Relaxed structures: Fm-3m NaBr(100) on I4/mmm La2O2Te(103)

9 cells of NaBr(100) on 4 of La2O2Te(103), with [013] along [3-1-1]; the film is strained by −1.0% and −4.3% in the plane and +1.2% along its normal. The learned potential PET-MAD placed the film on the substrate, for up to three pairs of terminations. DFT then relaxed up to 6 Å on each side of the interface, with the rest of the substrate held and the rest of the film rigid, and the same atoms of each slab alone.

The interface (63 Br, 56 La, 63 Na, 56 O and 28 Te atoms), relaxed in r2SCAN+rVV10:
266
Lattice="2.0565 8.9872 0 -16.452 0 0 0 0 53.76" pbc="T T F"
O -14.394 4.047 7.032
O -10.281 4.047 7.032
O -6.168 4.047 7.032
O -2.055 4.047 7.032
La -14.398 1.771 7.703
La -10.285 1.771 7.703
La -6.172 1.771 7.703
La -2.059 1.771 7.703
La -12.345 4.905 7.732
La -8.232 4.905 7.732
La -4.119 4.905 7.732
La -0.006 4.905 7.732
Te -14.402 7.929 7.699
Te -10.29 7.929 7.699
Te -6.176 7.929 7.699
Te -2.063 7.929 7.699
O -12.34 2.67 8.447
O -8.227 2.67 8.447
O -4.114 2.67 8.447
O -0.001 2.67 8.447
O -14.395 1.33 9.961
O -10.282 1.33 9.961
O -6.169 1.33 9.961
O -2.056 1.33 9.961
Te -14.395 5.098 10.643
Te -10.282 5.098 10.643
Te -6.169 5.098 10.643
Te -2.056 5.098 10.643
La -12.341 7.998 10.567
La -8.228 7.998 10.567
La -4.115 7.998 10.567
La -0.002 7.998 10.567
La -12.34 2.172 10.798
La -8.227 2.172 10.798
La -4.114 2.172 10.798
La -0.001 2.172 10.798
O -14.396 8.901 11.424
O -10.283 8.901 11.424
O -6.17 8.901 11.424
O -2.057 8.901 11.424
O -12.339 7.506 12.903
O -8.226 7.506 12.903
O -4.113 7.506 12.903
O 0 7.506 12.903
La -12.339 5.225 13.578
La -8.226 5.225 13.578
La -4.113 5.225 13.578
La 0 5.225 13.578
Te -14.396 2.307 13.651
Te -10.283 2.307 13.651
Te -6.17 2.307 13.651
Te -2.057 2.307 13.651
La -14.396 8.375 13.723
La -10.283 8.375 13.723
La -6.17 8.375 13.723
La -2.057 8.375 13.723
O -14.396 6.094 14.398
O -10.283 6.094 14.398
O -6.17 6.094 14.398
O -2.056 6.094 14.398
O -12.339 4.683 15.894
O -8.226 4.683 15.894
O -4.113 4.683 15.894
O 0 4.683 15.894
La -12.339 2.402 16.569
La -8.226 2.402 16.569
La -4.113 2.402 16.569
La 0 2.402 16.569
Te -12.339 8.47 16.641
Te -8.226 8.47 16.641
Te -4.113 8.47 16.641
Te 0 8.47 16.641
La -14.396 5.552 16.714
La -10.283 5.552 16.714
La -6.17 5.552 16.714
La -2.057 5.552 16.714
O -14.396 3.271 17.389
O -10.283 3.271 17.389
O -6.169 3.271 17.389
O -2.056 3.271 17.389
O -12.339 1.859 18.884
O -8.226 1.859 18.884
O -4.113 1.859 18.884
O 0 1.859 18.884
Te -12.339 5.647 19.632
Te -8.226 5.647 19.632
Te -4.113 5.647 19.632
Te 0 5.647 19.632
La -14.396 8.565 19.559
La -10.283 8.565 19.559
La -6.169 8.565 19.559
La -2.057 8.565 19.559
La -14.396 2.728 19.705
La -10.283 2.728 19.705
La -6.17 2.728 19.705
La -2.057 2.728 19.705
O -14.396 0.447 20.38
O -10.283 0.447 20.38
O -6.17 0.447 20.38
O -2.057 0.447 20.38
O -14.402 7.984 21.848
O -10.281 8.008 21.854
O -6.154 8.022 21.873
O -2.055 7.998 21.871
La -14.397 5.706 22.504
La -10.283 5.735 22.515
La -2.062 5.726 22.528
La -6.175 5.76 22.548
Te -12.345 2.823 22.643
Te -4.132 2.829 22.654
Te -0.022 2.796 22.658
Te -8.23 2.87 22.651
La -12.345 8.869 22.704
La -8.227 8.92 22.706
La -4.098 8.915 22.722
La 0.011 8.866 22.719
O -0.003 6.542 23.35
O -12.348 6.559 23.319
O -8.227 6.614 23.34
O -4.103 6.594 23.393
O -14.406 5.115 24.844
O -10.314 5.226 24.866
O -2.059 5.178 24.896
O -6.201 5.298 24.931
Te -8.173 0.075 25.528
Te -14.344 8.851 25.537
Te -10.242 8.974 25.509
La -14.386 2.856 25.576
La -2.112 2.936 25.58
La -10.297 2.988 25.622
La -6.259 3.053 25.619
La 0.038 5.983 25.627
La -12.369 6.066 25.617
La -8.272 6.205 25.638
Te -1.966 8.933 25.597
La -4.087 6.116 25.656
O -4.195 3.795 26.224
O -0.003 3.643 26.306
O -12.371 3.795 26.369
O -8.327 3.975 26.41
Na -4.159 1.434 28.495
Na -8.012 0.528 28.63
Br -14.972 5.675 28.599
Br -11.152 6.318 28.645
Na -9.791 8.818 28.605
Na -0.037 3.113 28.654
Na -12.58 3.881 28.707
Na -8.731 4.459 28.744
Br -2.356 4.594 28.703
Br -7.39 6.951 28.732
Na -13.628 8.209 28.652
Br -14.168 1.587 28.759
Br -10.3 2.175 28.812
Br -6.358 2.983 28.915
Br -1.615 0.653 29.026
Br -3.664 7.988 28.979
Na -0.99 7.151 29.105
Na -4.984 5.443 29.208
Br -12.668 3.863 31.743
Br -13.572 7.873 31.731
Br -9.741 8.79 31.706
Br -7.962 0.729 31.791
Na -14.162 1.381 31.772
Br -4.025 1.806 31.816
Na -10.318 2.277 31.819
Br -0.061 2.932 31.795
Na -2.501 4.298 31.773
Br -8.823 4.75 31.759
Na -15.041 5.397 31.791
Na -11.196 6.323 31.76
Na -7.367 7.243 31.801
Na -1.568 0.429 31.883
Na -6.455 3.188 31.892
Br -4.96 5.722 31.949
Br -1.013 6.848 31.896
Na -3.472 8.288 31.866
Br -1.611 0.319 34.797
Na -7.894 0.819 34.797
Br -14.178 1.318 34.797
Na -4.01 1.817 34.797
Br -10.294 2.317 34.797
Na -0.125 2.816 34.797
Br -6.409 3.315 34.797
Na -12.693 3.814 34.797
Br -2.525 4.314 34.797
Na -8.809 4.813 34.797
Br -15.092 5.312 34.797
Na -4.924 5.812 34.797
Br -11.208 6.311 34.797
Na -1.04 6.81 34.797
Br -7.323 7.309 34.797
Na -13.607 7.809 34.797
Br -3.439 8.308 34.797
Na -9.723 8.807 34.797
Na -1.611 0.319 37.778
Br -7.894 0.819 37.778
Na -14.178 1.318 37.778
Br -4.01 1.817 37.778
Na -10.294 2.317 37.778
Br -0.125 2.816 37.778
Na -6.409 3.315 37.778
Br -12.693 3.814 37.778
Na -2.525 4.314 37.778
Br -8.809 4.813 37.778
Na -15.092 5.312 37.778
Br -4.924 5.812 37.778
Na -11.208 6.311 37.778
Br -1.04 6.81 37.778
Na -7.323 7.309 37.778
Br -13.607 7.809 37.778
Na -3.439 8.308 37.778
Br -9.723 8.807 37.778
Br -1.611 0.319 40.758
Na -7.894 0.819 40.758
Br -14.178 1.318 40.758
Na -4.01 1.817 40.758
Br -10.294 2.317 40.758
Na -0.125 2.816 40.758
Br -6.409 3.315 40.758
Na -12.693 3.814 40.758
Br -2.525 4.314 40.758
Na -8.809 4.813 40.758
Br -15.092 5.312 40.758
Na -4.924 5.812 40.758
Br -11.208 6.311 40.758
Na -1.04 6.81 40.758
Br -7.323 7.309 40.758
Na -13.607 7.809 40.758
Br -3.439 8.308 40.758
Na -9.723 8.807 40.758
Br -7.891 0.814 43.719
Br -4.007 1.812 43.719
Br -0.122 2.811 43.719
Br -12.69 3.809 43.719
Br -8.805 4.808 43.719
Br -4.921 5.806 43.719
Br -1.036 6.805 43.719
Br -13.604 7.804 43.719
Br -9.719 8.802 43.719
Na -1.603 0.319 43.758
Na -14.17 1.318 43.758
Na -10.286 2.316 43.758
Na -6.401 3.315 43.758
Na -2.517 4.314 43.758
Na -15.084 5.312 43.758
Na -11.2 6.311 43.758
Na -7.315 7.309 43.758
Na -3.431 8.308 43.758
Na -7.889 0.813 46.642
Na -4.005 1.812 46.642
Na -0.12 2.81 46.642
Na -12.688 3.809 46.642
Na -8.803 4.807 46.642
Na -4.919 5.806 46.642
Na -1.034 6.804 46.642
Na -13.602 7.803 46.642
Na -9.718 8.802 46.642
Br -1.607 0.312 46.792
Br -14.174 1.311 46.792
Br -10.29 2.309 46.792
Br -6.405 3.308 46.792
Br -2.521 4.306 46.792
Br -15.088 5.305 46.792
Br -11.204 6.303 46.792
Br -7.319 7.302 46.792
Br -3.435 8.301 46.792

The strained slab of Fm-3m NaBr(100) alone (63 Br and 63 Na atoms), relaxed in r2SCAN+rVV10:
126
Lattice="2.0565 8.9872 0 -16.452 0 0 0 0 32" pbc="T T F"
Br -1.599 0.32 6.99
Br -14.167 1.319 6.99
Br -10.283 2.315 6.99
Br -6.397 3.316 6.991
Br -2.514 4.313 6.99
Br -15.079 5.314 6.991
Br -11.195 6.312 6.989
Br -7.312 7.309 6.99
Br -3.426 8.309 6.99
Na -7.881 0.818 7.145
Na -3.995 1.816 7.144
Na -0.112 2.818 7.144
Na -12.681 3.815 7.146
Na -8.798 4.814 7.143
Na -4.91 5.818 7.144
Na -1.027 6.812 7.142
Na -13.594 7.811 7.143
Na -9.71 8.809 7.144
Na -1.602 0.321 10.014
Na -14.17 1.32 10.013
Na -10.286 2.32 10.008
Na -6.402 3.316 10.002
Na -2.517 4.314 10.006
Na -15.085 5.314 10.009
Na -11.201 6.313 10.008
Na -7.316 7.311 10.009
Na -3.432 8.312 10.016
Br -7.888 0.82 10.056
Br -4.003 1.817 10.058
Br -0.118 2.817 10.054
Br -12.687 3.816 10.056
Br -8.802 4.815 10.056
Br -4.917 5.813 10.058
Br -1.033 6.811 10.055
Br -13.6 7.811 10.056
Br -9.715 8.809 10.056
Br -1.605 0.326 13.015
Na -7.889 0.826 13.015
Br -14.173 1.325 13.015
Na -4.004 1.824 13.015
Br -10.288 2.323 13.015
Na -0.12 2.823 13.015
Br -6.403 3.322 13.015
Na -12.687 3.821 13.015
Br -2.519 4.321 13.015
Na -8.803 4.82 13.015
Br -15.086 5.319 13.015
Na -4.918 5.818 13.015
Br -11.202 6.318 13.015
Na -1.034 6.817 13.015
Br -7.317 7.316 13.015
Na -13.601 7.816 13.015
Br -3.433 8.315 13.015
Na -9.717 8.814 13.015
Na -1.605 0.326 15.996
Br -7.889 0.826 15.996
Na -14.173 1.325 15.996
Br -4.004 1.824 15.996
Na -10.288 2.323 15.996
Br -0.12 2.823 15.996
Na -6.403 3.322 15.996
Br -12.687 3.821 15.996
Na -2.519 4.321 15.996
Br -8.803 4.82 15.996
Na -15.086 5.319 15.996
Br -4.918 5.818 15.996
Na -11.202 6.318 15.996
Br -1.034 6.817 15.996
Na -7.317 7.316 15.996
Br -13.601 7.816 15.996
Na -3.433 8.315 15.996
Br -9.717 8.814 15.996
Br -1.605 0.326 18.977
Na -7.889 0.826 18.977
Br -14.173 1.325 18.977
Na -4.004 1.824 18.977
Br -10.288 2.323 18.977
Na -0.12 2.823 18.977
Br -6.403 3.322 18.977
Na -12.687 3.821 18.977
Br -2.519 4.321 18.977
Na -8.803 4.82 18.977
Br -15.086 5.319 18.977
Na -4.918 5.818 18.977
Br -11.202 6.318 18.977
Na -1.034 6.817 18.977
Br -7.317 7.316 18.977
Na -13.601 7.816 18.977
Br -3.433 8.315 18.977
Na -9.717 8.814 18.977
Br -7.886 0.82 21.938
Br -4.001 1.819 21.938
Br -0.116 2.817 21.938
Br -12.684 3.816 21.938
Br -8.8 4.815 21.938
Br -4.915 5.813 21.938
Br -1.03 6.812 21.938
Br -13.598 7.81 21.938
Br -9.713 8.809 21.938
Na -1.597 0.326 21.977
Na -14.165 1.325 21.977
Na -10.28 2.323 21.977
Na -6.396 3.322 21.977
Na -2.511 4.32 21.977
Na -15.079 5.319 21.977
Na -11.194 6.317 21.977
Na -7.309 7.316 21.977
Na -3.425 8.315 21.977
Na -7.884 0.82 24.861
Na -3.999 1.818 24.861
Na -0.115 2.817 24.861
Na -12.682 3.816 24.861
Na -8.798 4.814 24.861
Na -4.913 5.813 24.861
Na -1.029 6.811 24.861
Na -13.596 7.81 24.861
Na -9.712 8.809 24.861
Br -1.601 0.319 25.011
Br -14.169 1.317 25.011
Br -10.284 2.316 25.011
Br -6.4 3.314 25.011
Br -2.515 4.313 25.011
Br -15.083 5.312 25.011
Br -11.198 6.31 25.011
Br -7.314 7.309 25.011
Br -3.429 8.307 25.011
